Relaxed structures from a DFT study of the aqueous cleavage of the Si-C bond of Si(OH)F2-CH2SiH3 (a cluster model of SiC or SiCO) by F⁻; 3 further explicit waters

They can include metastable forms and fragments. Learned potentials proposed many of the starting structures.

The reactants' complex (1 C, 3 F, 12 H, 4 O and 2 Si atoms, charge -1, singlet), relaxed in B3LYP-D4 in a continuum of water:
22
pbc="F F F"
O -0.968 1.078 -1.865
Si 0.587 0.736 -2.052
F 1.457 2.102 -2.055
F 0.757 0.202 -3.566
C 1.33 -0.449 -0.871
Si 0.637 -2.194 -0.843
F -1.821 1.617 0.375
O 0.364 2.189 1.718
O -2.27 -0.655 1.595
O 0.273 -0.428 2.792
H -1.347 1.308 -0.931
H 2.415 -0.51 -1.069
H 1.211 -0.023 0.141
H 1.267 -2.975 0.251
H -0.832 -2.179 -0.629
H 0.911 -2.881 -2.131
H 1.068 2.333 1.068
H -0.457 2.024 1.18
H -2.266 -1.342 0.912
H -2.143 0.199 1.099
H 0.441 0.481 2.462
H -0.614 -0.631 2.419

The products' complex (1 C, 3 F, 12 H, 4 O and 2 Si atoms, charge -1, singlet), relaxed in B3LYP-D4 in a continuum of water:
22
pbc="F F F"
O -2.174 0.561 0.248
Si -1.574 1.038 1.741
F -1.744 -0.556 2.354
F -1.433 2.617 1.157
C 0.515 -1.914 -0.333
Si 2.03 -1.882 -1.425
F -2.629 1.562 2.887
O 0.065 1.04 2.091
O -0.579 1.21 -1.917
O 1.605 1.752 -0.194
H -0.938 2.007 -2.336
H 0.618 -2.682 0.45
H -0.39 -2.137 -0.921
H 3.246 -1.536 -0.643
H 1.892 -0.887 -2.521
H 2.263 -3.212 -2.053
H 0.911 1.595 -0.871
H 0.378 -0.939 0.155
H 1.15 1.534 0.646
H -1.207 1.004 -1.186
H -2.385 -0.383 0.197
H 0.382 0.208 2.472

An intermediate (1 C, 3 F, 12 H, 4 O and 2 Si atoms, charge -1, singlet), relaxed in B3LYP-D4 in a continuum of water:
22
pbc="F F F"
O -0.927 -0.171 -1.714
Si -1.932 -0.318 -0.367
F -1.411 1.275 0.093
F -2.515 -1.83 -0.972
C -1.349 -1.08 1.238
Si 0.331 -1.894 1.129
F -3.469 0.275 -0.473
O 2.792 1.56 0.038
O 0.626 2.171 1.727
O 1.163 1.506 -2.15
H -0.112 1.842 1.178
H -1.3 -0.325 2.039
H -2.057 -1.865 1.552
H 0.332 -2.987 0.119
H 0.721 -2.492 2.435
H 1.392 -0.928 0.747
H 0.4 0.892 -1.996
H 2.243 1.498 -0.784
H 1.425 1.972 1.188
H 3.025 0.643 0.246
H -0.958 -0.935 -2.308
H 1.581 1.189 -2.964

A reactant or product on its own (1 C, 2 F, 6 H, 1 O and 2 Si atoms, singlet), relaxed in B3LYP-D4 in a continuum of water:
12
pbc="F F F"
O -2.133 -0.373 -1.53
Si -1.218 0.187 -0.316
F -1.182 1.797 -0.374
F -1.95 -0.107 1.09
C 0.461 -0.518 -0.341
Si 1.703 0.136 0.915
H -3.053 -0.086 -1.651
H 0.88 -0.361 -1.351
H 0.367 -1.61 -0.201
H 1.187 -0.039 2.296
H 1.958 1.58 0.682
H 2.98 -0.606 0.781
